Relaxed crystal structures

FeF4 (Cmcm), relaxed in r2SCAN+U:
{"group": "Cmcm", "cell": {"a": 3.864, "b": 14.665, "c": 5.225}, "sites": [["Fe", "4c", 0, 0.0933, 0.25], ["F", "4a", 0, 0, 0], ["F", "4c", 0, 0.5796, 0.25], ["F", "8f", 0, 0.1738, 0.0128]]}
